Relaxed structures from a DFT study of O on an inner site of N in free-standing monolayer MoSi2N4

They can include metastable forms and reference structures, such as a clean host or a free molecule. Learned potentials proposed many of the starting structures, and made any amorphous part.

A slab (Mo36N143OSi72, net moment 1 μB), relaxed in r2SCAN+rVV10:
252
Lattice="17.3378 0 0 -8.6689 15.015 0 0 0 23" pbc="T T F"
N 1.447 0.833 7.719
N 4.335 0.834 7.732
N 7.224 0.835 7.734
N 10.113 0.835 7.734
N 13.002 0.834 7.732
N 15.89 0.833 7.719
N 0 3.34 7.719
N 2.89 3.337 7.729
N 5.779 3.337 7.735
N 8.669 3.338 7.735
N 11.558 3.337 7.735
N 14.447 3.337 7.729
N -1.446 5.84 7.732
N 1.445 5.84 7.732
N 4.335 5.839 7.735
N 7.224 5.839 7.735
N 10.113 5.839 7.735
N 13.002 5.839 7.735
N -2.891 8.341 7.734
N 0 8.342 7.733
N 2.89 8.341 7.734
N 5.779 8.341 7.735
N 8.669 8.342 7.735
N 11.558 8.341 7.735
N -4.335 10.844 7.734
N -1.445 10.844 7.733
N 1.445 10.844 7.733
N 4.335 10.844 7.734
N 7.224 10.844 7.735
N 10.113 10.844 7.735
N -5.779 13.346 7.732
N -2.89 13.347 7.733
N 0 13.347 7.733
N 2.889 13.347 7.733
N 5.779 13.346 7.732
N 8.669 13.346 7.729
Si 0 1.669 8.204
Si 2.889 1.669 8.222
Si 5.779 1.669 8.23
Si 8.669 1.669 8.23
Si 11.558 1.669 8.23
Si 14.448 1.669 8.222
Si -1.445 4.171 8.222
Si 1.445 4.171 8.221
Si 4.334 4.171 8.23
Si 7.224 4.171 8.231
Si 10.113 4.171 8.231
Si 13.003 4.171 8.231
Si -2.89 6.673 8.23
Si 0 6.674 8.228
Si 2.89 6.673 8.23
Si 5.779 6.673 8.231
Si 8.669 6.673 8.231
Si 11.558 6.673 8.231
Si -4.335 9.176 8.23
Si -1.445 9.176 8.229
Si 1.445 9.176 8.229
Si 4.335 9.176 8.23
Si 7.224 9.176 8.231
Si 10.113 9.176 8.231
Si -5.78 11.678 8.23
Si -2.89 11.678 8.229
Si 0 11.678 8.229
Si 2.889 11.678 8.229
Si 5.779 11.678 8.23
Si 8.669 11.678 8.23
Si -7.225 14.181 8.222
Si -4.335 14.181 8.228
Si -1.445 14.181 8.229
Si 1.444 14.181 8.229
Si 4.334 14.181 8.228
Si 7.224 14.181 8.222
N 0 1.668 9.935
N 2.885 1.673 9.958
N 5.776 1.67 9.964
N 8.669 1.669 9.964
N 11.561 1.67 9.964
N 14.453 1.673 9.958
N -1.447 4.164 9.958
N 1.446 4.165 9.958
N 4.332 4.17 9.966
N 7.223 4.171 9.966
N 10.114 4.171 9.966
N 13.005 4.17 9.966
N -2.89 6.67 9.964
N 0 6.671 9.962
N 2.889 6.67 9.964
N 5.779 6.672 9.966
N 8.669 6.673 9.966
N 11.558 6.672 9.966
N -4.335 9.176 9.964
N -1.445 9.175 9.963
N 1.445 9.175 9.963
N 4.335 9.176 9.964
N 7.225 9.177 9.966
N 10.112 9.177 9.966
N -5.782 11.681 9.964
N -2.891 11.679 9.963
N 0 11.679 9.963
N 2.89 11.679 9.963
N 5.782 11.681 9.964
N 8.669 11.681 9.966
N -7.231 14.183 9.958
N -4.337 14.182 9.962
N -1.446 14.182 9.963
N 1.445 14.182 9.963
N 4.337 14.182 9.962
N 7.23 14.183 9.958
Mo 0 0.012 11.19
Mo 2.884 0.004 11.205
Mo 5.777 0.001 11.207
Mo 8.669 0.001 11.208
Mo 11.56 0.001 11.207
Mo 14.454 0.003 11.205
Mo -1.435 2.497 11.19
Mo 1.434 2.497 11.19
Mo 4.328 2.502 11.21
Mo 7.222 2.503 11.208
Mo 10.115 2.503 11.208
Mo 13.009 2.502 11.21
Mo -2.886 5 11.21
Mo 0 4.999 11.205
Mo 2.886 5 11.21
Mo 5.777 5.004 11.21
Mo 8.669 5.005 11.21
Mo 11.56 5.004 11.211
Mo -4.334 7.506 11.208
Mo -1.445 7.505 11.206
Mo 1.444 7.505 11.207
Mo 4.334 7.506 11.208
Mo 7.224 7.508 11.21
Mo 10.114 7.508 11.21
Mo -5.78 10.011 11.208
Mo -2.89 10.01 11.208
Mo 0 10.009 11.207
Mo 2.89 10.01 11.208
Mo 5.78 10.011 11.208
Mo 8.669 10.013 11.21
Mo -7.227 12.518 11.21
Mo -4.337 12.514 11.206
Mo -1.446 12.513 11.207
Mo 1.445 12.513 11.207
Mo 4.336 12.514 11.207
Mo 7.226 12.518 11.21
O 0 1.668 12.38
N 0 6.669 12.448
N -4.338 14.183 12.448
N 4.338 14.183 12.448
N 2.865 1.666 12.453
N 5.776 1.669 12.45
N 8.669 1.669 12.452
N 11.561 1.669 12.451
N 14.472 1.665 12.453
N -1.43 4.151 12.453
N 1.43 4.151 12.453
N 4.329 4.168 12.455
N 7.223 4.17 12.454
N 10.115 4.17 12.454
N 13.008 4.168 12.455
N -2.889 6.671 12.45
N 2.889 6.671 12.45
N 5.778 6.673 12.454
N 8.669 6.673 12.454
N 11.559 6.673 12.454
N -4.335 9.176 12.452
N -1.445 9.175 12.451
N 1.444 9.175 12.451
N 4.334 9.176 12.452
N 7.224 9.177 12.454
N 10.113 9.177 12.454
N -5.781 11.68 12.45
N -2.891 11.679 12.451
N 0 11.678 12.451
N 2.89 11.679 12.451
N 5.781 11.68 12.45
N 8.669 11.684 12.455
N -7.234 14.204 12.453
N -1.446 14.182 12.451
N 1.446 14.182 12.451
N 7.234 14.204 12.453
Si 2.864 1.668 14.189
Si 5.773 1.668 14.185
Si 8.669 1.668 14.187
Si 11.564 1.668 14.185
Si 14.473 1.668 14.189
Si -1.432 4.149 14.189
Si 1.431 4.15 14.189
Si 4.329 4.168 14.191
Si 7.222 4.17 14.189
Si 10.115 4.17 14.189
Si 13.009 4.168 14.191
Si -2.887 6.669 14.185
Si 0 6.666 14.184
Si 2.886 6.669 14.185
Si 5.777 6.673 14.189
Si 8.669 6.673 14.189
Si 11.56 6.673 14.189
Si -4.335 9.176 14.187
Si -1.445 9.174 14.186
Si 1.444 9.174 14.186
Si 4.334 9.176 14.187
Si 7.224 9.178 14.189
Si 10.113 9.178 14.189
Si -5.782 11.684 14.185
Si -2.892 11.68 14.186
Si 0 11.679 14.186
Si 2.891 11.68 14.186
Si 5.781 11.684 14.185
Si 8.669 11.685 14.191
Si -7.237 14.203 14.189
Si -4.341 14.185 14.184
Si -1.447 14.182 14.186
Si 1.446 14.182 14.186
Si 4.34 14.185 14.184
Si 7.236 14.203 14.189
N 1.455 0.828 14.749
N 4.327 0.839 14.671
N 7.222 0.835 14.68
N 10.116 0.835 14.681
N 13.01 0.838 14.671
N 15.882 0.828 14.749
N 0 3.349 14.749
N 2.883 3.333 14.687
N 5.776 3.336 14.683
N 8.669 3.337 14.683
N 11.561 3.336 14.683
N 14.454 3.333 14.688
N -1.445 5.831 14.671
N 1.444 5.831 14.671
N 4.332 5.837 14.683
N 7.223 5.839 14.684
N 10.114 5.839 14.684
N 13.005 5.837 14.683
N -2.89 8.339 14.68
N 0 8.337 14.679
N 2.889 8.339 14.68
N 5.779 8.342 14.683
N 8.669 8.342 14.684
N 11.558 8.342 14.683
N -4.337 10.846 14.68
N -1.446 10.844 14.68
N 1.445 10.844 14.68
N 4.336 10.846 14.68
N 7.225 10.847 14.683
N 10.113 10.847 14.683
N -2.894 13.349 14.679
N 0 13.348 14.68
N 2.893 13.349 14.679
N -5.787 13.351 14.671
N 5.786 13.351 14.671
N 8.669 13.354 14.687
Si -0.001 1.668 15.281

A slab (Mo36N143OSi72, charge +1), relaxed in HSE06:
252
Lattice="17.2989 0 0 -8.6494 14.9813 0 0 0 23" pbc="T T F"
N 4.323 0.833 8.044
N 7.207 0.833 8.042
N 10.091 0.833 8.042
N 12.975 0.833 8.044
N 2.884 3.33 8.039
N 5.767 3.33 8.042
N 8.649 3.329 8.042
N 11.532 3.33 8.042
N 14.414 3.33 8.039
N -1.442 5.824 8.044
N 1.442 5.824 8.044
N 4.325 5.826 8.042
N 7.208 5.826 8.042
N 10.091 5.826 8.042
N 12.974 5.826 8.042
N -2.883 8.322 8.042
N 0 8.322 8.042
N 2.883 8.322 8.042
N 5.766 8.323 8.042
N 8.649 8.323 8.042
N 11.532 8.323 8.042
N -4.325 10.82 8.042
N -1.442 10.82 8.042
N 1.442 10.82 8.042
N 4.325 10.82 8.042
N 7.208 10.819 8.042
N 10.091 10.819 8.042
N -5.768 13.317 8.044
N -2.884 13.317 8.043
N 0 13.317 8.042
N 2.884 13.317 8.043
N 5.768 13.317 8.044
N 8.649 13.315 8.039
N 1.439 0.834 8.05
N 15.86 0.834 8.05
N 0 3.326 8.05
Si 0 1.665 8.545
Si 2.884 1.667 8.526
Si 5.768 1.666 8.532
Si 8.649 1.665 8.532
Si 11.531 1.666 8.532
Si 14.414 1.667 8.526
Si -1.444 4.161 8.526
Si 1.444 4.162 8.526
Si 4.327 4.163 8.531
Si 7.209 4.162 8.532
Si 10.09 4.162 8.532
Si 12.971 4.163 8.531
Si -2.885 6.659 8.532
Si 0 6.659 8.532
Si 2.885 6.659 8.532
Si 5.768 6.659 8.532
Si 8.649 6.658 8.533
Si 11.531 6.659 8.532
Si -4.325 9.155 8.532
Si -1.442 9.155 8.532
Si 1.442 9.155 8.532
Si 4.325 9.155 8.532
Si 7.208 9.154 8.532
Si 10.091 9.154 8.532
Si 8.649 11.649 8.531
Si -5.767 11.65 8.532
Si -2.883 11.652 8.532
Si 0 11.652 8.533
Si 2.883 11.652 8.532
Si 5.766 11.65 8.532
Si -7.209 14.147 8.526
Si -4.324 14.149 8.532
Si -1.441 14.149 8.532
Si 1.441 14.149 8.532
Si 4.324 14.149 8.532
Si 7.209 14.147 8.526
N 0 1.665 10.292
N 2.879 1.676 10.268
N 5.766 1.666 10.27
N 8.649 1.665 10.27
N 11.533 1.666 10.27
N 14.42 1.676 10.268
N -1.45 4.152 10.268
N 1.45 4.152 10.268
N 4.325 4.162 10.27
N 7.208 4.162 10.27
N 10.091 4.162 10.27
N 12.973 4.162 10.27
N -2.884 6.657 10.27
N 0 6.653 10.27
N 2.884 6.657 10.27
N 5.767 6.658 10.27
N 8.649 6.658 10.27
N 11.532 6.658 10.27
N -4.325 9.155 10.27
N -1.442 9.154 10.269
N 1.442 9.154 10.269
N 4.325 9.155 10.27
N 7.208 9.155 10.27
N 10.09 9.155 10.27
N -5.768 11.652 10.27
N -2.885 11.653 10.27
N 0 11.652 10.27
N 2.884 11.653 10.269
N 5.768 11.652 10.27
N 8.649 11.651 10.27
N -7.22 14.147 10.268
N -1.443 14.15 10.27
N 1.443 14.15 10.27
N 7.22 14.147 10.268
N -4.329 14.152 10.27
N 4.329 14.152 10.27
Mo 2.878 0.003 11.498
Mo 5.765 0.001 11.5
Mo 8.649 0.001 11.5
Mo 11.534 0.001 11.5
Mo 14.421 0.003 11.498
Mo 1.456 2.505 11.499
Mo 4.327 2.499 11.502
Mo 7.208 2.498 11.501
Mo 10.09 2.498 11.501
Mo 12.971 2.498 11.502
Mo 15.842 2.505 11.499
Mo 0 4.988 11.498
Mo 2.886 4.995 11.502
Mo 5.768 4.995 11.501
Mo 8.649 4.994 11.501
Mo 11.531 4.995 11.501
Mo 14.413 4.995 11.502
Mo -4.326 7.491 11.501
Mo -1.442 7.489 11.499
Mo 1.442 7.489 11.5
Mo 4.326 7.491 11.501
Mo 7.208 7.49 11.501
Mo 10.091 7.49 11.501
Mo -5.767 9.987 11.501
Mo -2.884 9.987 11.5
Mo 0 9.987 11.5
Mo 2.883 9.987 11.5
Mo 5.767 9.987 11.5
Mo 8.649 9.986 11.501
Mo -4.326 12.485 11.5
Mo -1.442 12.485 11.5
Mo 1.442 12.485 11.5
Mo 4.326 12.485 11.5
Mo 7.208 12.481 11.502
Mo 10.091 12.481 11.502
Mo 8.649 14.964 11.499
N 2.881 1.669 12.73
N 5.766 1.665 12.731
N 8.649 1.665 12.731
N 11.533 1.665 12.731
N 14.418 1.669 12.73
N -1.444 4.157 12.729
N 1.444 4.158 12.73
N 4.326 4.162 12.733
N 7.208 4.162 12.732
N 10.091 4.162 12.732
N 12.973 4.162 12.733
N -2.884 6.658 12.731
N 0 6.653 12.729
N 2.883 6.658 12.731
N 5.766 6.658 12.732
N 8.649 6.658 12.732
N 11.532 6.658 12.732
N -4.325 9.155 12.731
N -1.442 9.154 12.73
N 1.442 9.154 12.73
N 4.325 9.155 12.731
N 7.208 9.155 12.732
N 10.091 9.155 12.732
N -5.767 11.652 12.731
N -2.884 11.653 12.73
N 0 11.652 12.73
N 2.884 11.653 12.73
N 5.767 11.652 12.731
N 8.649 11.651 12.733
N -7.213 14.149 12.729
N -1.443 14.15 12.73
N 1.443 14.15 12.73
N 7.212 14.149 12.729
N -4.329 14.152 12.729
N 4.329 14.152 12.729
O 0 1.665 12.806
Si 0 1.665 14.539
Si 2.893 1.67 14.468
Si 5.77 1.666 14.468
Si 8.649 1.665 14.468
Si 11.529 1.666 14.468
Si 14.405 1.67 14.468
Si -1.451 4.168 14.467
Si 1.451 4.168 14.468
Si 4.33 4.165 14.47
Si 7.21 4.162 14.469
Si 10.089 4.162 14.469
Si 12.968 4.165 14.47
Si -2.886 6.661 14.468
Si 0 6.661 14.465
Si 2.886 6.661 14.468
Si 5.768 6.659 14.469
Si 8.649 6.658 14.469
Si 11.531 6.659 14.469
Si -4.325 9.155 14.468
Si -1.442 9.156 14.466
Si 1.442 9.156 14.466
Si 4.325 9.155 14.468
Si 7.208 9.153 14.469
Si 10.091 9.153 14.469
Si -5.765 11.648 14.468
Si 5.765 11.648 14.468
Si 8.649 11.645 14.47
Si -2.883 11.652 14.467
Si 0 11.652 14.466
Si 2.882 11.652 14.467
Si -7.207 14.138 14.467
Si -4.323 14.148 14.465
Si -1.441 14.149 14.467
Si 1.441 14.149 14.467
Si 4.322 14.148 14.465
Si 7.207 14.138 14.468
N 1.44 0.833 14.946
N 15.859 0.833 14.946
N 0 3.328 14.946
N 4.324 0.833 14.957
N 7.208 0.832 14.959
N 10.091 0.832 14.959
N 12.975 0.833 14.957
N 2.884 3.33 14.961
N 5.767 3.329 14.961
N 8.649 3.329 14.961
N 11.532 3.329 14.961
N 14.414 3.33 14.961
N -1.441 5.825 14.957
N 1.441 5.825 14.957
N 4.325 5.827 14.961
N 7.208 5.826 14.961
N 10.091 5.826 14.961
N 12.974 5.827 14.961
N -2.883 8.323 14.959
N 0 8.322 14.957
N 2.883 8.323 14.959
N 5.766 8.323 14.96
N 8.649 8.323 14.961
N 11.533 8.323 14.96
N -4.325 10.82 14.959
N -1.442 10.82 14.958
N 1.442 10.82 14.958
N 4.324 10.82 14.959
N 7.207 10.819 14.961
N 10.092 10.819 14.961
N -5.767 13.318 14.957
N -2.884 13.317 14.957
N 0 13.317 14.958
N 2.884 13.317 14.957
N 5.767 13.317 14.957
N 8.649 13.316 14.961

A slab (Mo36N143OSi72, net moment 1 μB), relaxed in HSE06:
252
Lattice="17.2989 0 0 -8.6494 14.9813 0 0 0 23" pbc="T T F"
N 1.439 0.834 8.05
N 4.324 0.833 8.039
N 7.208 0.832 8.038
N 10.091 0.833 8.038
N 12.975 0.833 8.041
N 15.86 0.834 8.049
N 0 3.326 8.05
N 2.884 3.33 8.037
N 5.767 3.33 8.038
N 8.65 3.329 8.038
N 11.532 3.329 8.039
N 14.414 3.33 8.037
N -1.442 5.825 8.04
N 1.442 5.825 8.04
N 4.325 5.826 8.038
N 7.208 5.826 8.038
N 10.091 5.826 8.038
N 12.974 5.826 8.039
N -2.883 8.323 8.038
N 0 8.322 8.039
N 2.883 8.323 8.038
N 5.766 8.323 8.038
N 8.649 8.323 8.038
N 11.532 8.323 8.038
N -4.325 10.82 8.038
N -1.442 10.82 8.037
N 1.442 10.82 8.038
N 4.325 10.82 8.038
N 7.208 10.819 8.038
N 10.091 10.82 8.039
N -5.768 13.317 8.039
N -2.884 13.317 8.038
N 0 13.317 8.038
N 2.884 13.317 8.039
N 5.767 13.318 8.04
N 8.649 13.315 8.037
Si 2.885 1.666 8.533
Si 5.768 1.665 8.536
Si 8.649 1.665 8.536
Si 11.531 1.665 8.537
Si 14.415 1.666 8.532
Si -1.444 4.162 8.532
Si 1.444 4.162 8.534
Si 4.327 4.163 8.536
Si 7.209 4.162 8.537
Si 10.09 4.162 8.537
Si 12.971 4.163 8.537
Si -2.885 6.659 8.537
Si 0 6.659 8.536
Si 2.884 6.659 8.536
Si 5.767 6.659 8.537
Si 8.649 6.658 8.537
Si 11.531 6.659 8.537
Si -4.325 9.155 8.536
Si -1.442 9.155 8.536
Si 1.442 9.156 8.536
Si 4.325 9.155 8.536
Si 7.208 9.154 8.537
Si 10.091 9.154 8.536
Si 8.649 11.649 8.536
Si -5.766 11.651 8.536
Si -2.883 11.652 8.536
Si 0 11.652 8.536
Si 2.883 11.652 8.536
Si 5.766 11.651 8.536
Si -7.209 14.147 8.531
Si -4.324 14.149 8.536
Si -1.441 14.149 8.536
Si 1.441 14.149 8.536
Si 4.324 14.149 8.538
Si 7.209 14.147 8.532
Si 0 1.665 8.556
N -0.003 1.663 10.297
N 2.886 1.672 10.27
N 5.768 1.667 10.27
N 8.649 1.664 10.27
N 11.533 1.664 10.27
N 14.417 1.677 10.27
N -1.449 4.155 10.269
N 1.449 4.16 10.271
N 4.326 4.163 10.27
N 7.21 4.161 10.271
N 10.091 4.163 10.271
N 12.97 4.161 10.272
N -2.884 6.66 10.271
N -0.002 6.655 10.27
N 2.886 6.658 10.27
N 5.767 6.66 10.27
N 8.648 6.658 10.27
N 11.533 6.657 10.27
N -4.327 9.154 10.269
N -1.441 9.154 10.269
N 1.442 9.157 10.27
N 4.324 9.155 10.269
N 7.209 9.154 10.27
N 10.091 9.156 10.27
N 8.646 11.649 10.271
N -5.766 11.65 10.27
N -2.883 11.653 10.269
N -0.001 11.652 10.269
N 2.885 11.652 10.27
N 5.766 11.653 10.27
N -7.216 14.146 10.269
N -4.329 14.149 10.269
N -1.44 14.148 10.27
N 7.218 14.144 10.27
N 1.443 14.151 10.27
N 4.326 14.15 10.271
Mo 5.767 0 11.498
Mo 8.65 0 11.499
Mo 11.532 0.001 11.499
Mo 14.419 0.002 11.499
Mo 1.46 2.508 11.495
Mo 4.33 2.499 11.5
Mo 7.21 2.497 11.499
Mo 10.09 2.497 11.5
Mo 12.969 2.497 11.502
Mo 15.836 2.509 11.498
Mo -0.003 4.992 11.497
Mo 2.888 4.998 11.5
Mo 5.768 4.995 11.5
Mo 8.65 4.994 11.5
Mo 11.53 4.995 11.501
Mo 14.411 4.996 11.501
Mo -4.326 7.491 11.499
Mo -1.441 7.491 11.498
Mo 1.442 7.491 11.498
Mo 4.326 7.493 11.499
Mo 7.208 7.49 11.5
Mo 10.09 7.49 11.5
Mo -5.767 9.986 11.499
Mo -2.884 9.987 11.498
Mo 0 9.988 11.498
Mo 2.883 9.988 11.499
Mo 5.766 9.987 11.499
Mo 8.649 9.985 11.5
Mo -4.324 12.484 11.498
Mo -1.441 12.484 11.498
Mo 1.442 12.485 11.499
Mo 4.325 12.484 11.499
Mo 7.205 12.48 11.501
Mo 10.091 12.48 11.5
Mo -5.77 14.98 11.497
Mo 8.649 14.957 11.498
N 2.885 1.666 12.723
N 5.768 1.666 12.728
N 8.649 1.664 12.729
N 11.532 1.663 12.73
N 14.416 1.669 12.728
N -1.444 4.159 12.727
N 1.444 4.163 12.723
N 4.325 4.162 12.73
N 7.21 4.161 12.729
N 10.091 4.163 12.73
N 12.97 4.161 12.731
N -2.884 6.661 12.728
N -0.002 6.655 12.726
N 2.885 6.659 12.728
N 5.767 6.661 12.729
N 8.648 6.658 12.73
N 11.533 6.658 12.73
N -4.326 9.155 12.728
N -1.441 9.154 12.728
N 1.442 9.157 12.727
N 4.323 9.155 12.729
N 7.209 9.154 12.729
N 10.091 9.156 12.729
N 8.646 11.649 12.73
N -5.765 11.65 12.727
N -2.883 11.653 12.727
N -0.001 11.652 12.728
N 2.885 11.652 12.728
N 5.765 11.652 12.729
N -7.21 14.148 12.726
N -4.329 14.149 12.726
N -1.441 14.148 12.727
N 7.212 14.147 12.727
N 1.442 14.15 12.729
N 4.326 14.15 12.727
O -0.007 1.661 12.803
Si -0.001 1.664 14.524
Si 2.893 1.669 14.456
Si 5.77 1.665 14.46
Si 8.649 1.665 14.462
Si 11.529 1.665 14.463
Si 14.405 1.669 14.462
Si -1.451 4.168 14.461
Si 1.451 4.168 14.456
Si 4.33 4.165 14.462
Si 7.209 4.162 14.462
Si 10.089 4.162 14.463
Si 12.968 4.164 14.464
Si -2.886 6.661 14.461
Si 0 6.661 14.457
Si 2.886 6.661 14.46
Si 5.767 6.659 14.462
Si 8.649 6.658 14.463
Si 11.531 6.659 14.462
Si -4.325 9.155 14.461
Si -1.442 9.156 14.46
Si 1.442 9.156 14.46
Si 4.325 9.155 14.462
Si 7.207 9.153 14.462
Si 10.091 9.153 14.462
Si -5.765 11.649 14.46
Si 5.765 11.649 14.462
Si 8.649 11.646 14.462
Si -2.883 11.652 14.46
Si 0 11.652 14.46
Si 2.882 11.652 14.461
Si -7.207 14.138 14.459
Si -4.323 14.148 14.457
Si -1.441 14.149 14.46
Si 1.44 14.149 14.461
Si 4.322 14.148 14.459
Si 7.206 14.138 14.461
N 1.44 0.834 14.943
N 15.858 0.833 14.948
N 0 3.327 14.944
N 4.323 0.832 14.957
N 7.207 0.832 14.961
N 10.091 0.832 14.962
N 12.975 0.832 14.96
N 2.883 3.329 14.959
N 5.767 3.329 14.962
N 8.649 3.329 14.962
N 11.531 3.329 14.963
N 14.414 3.329 14.963
N -1.442 5.825 14.959
N 1.441 5.825 14.957
N 4.325 5.827 14.962
N 7.208 5.826 14.962
N 10.091 5.826 14.962
N 12.974 5.827 14.962
N -2.883 8.324 14.96
N 0 8.322 14.958
N 2.882 8.323 14.96
N 5.766 8.323 14.962
N 8.649 8.323 14.962
N 11.533 8.323 14.962
N -4.324 10.82 14.96
N -1.442 10.82 14.96
N 1.441 10.82 14.96
N 4.324 10.82 14.961
N 7.207 10.819 14.962
N 10.091 10.819 14.961
N -5.767 13.317 14.958
N -2.884 13.317 14.958
N 0 13.317 14.96
N 2.883 13.317 14.96
N 5.766 13.318 14.96
N 8.649 13.316 14.962
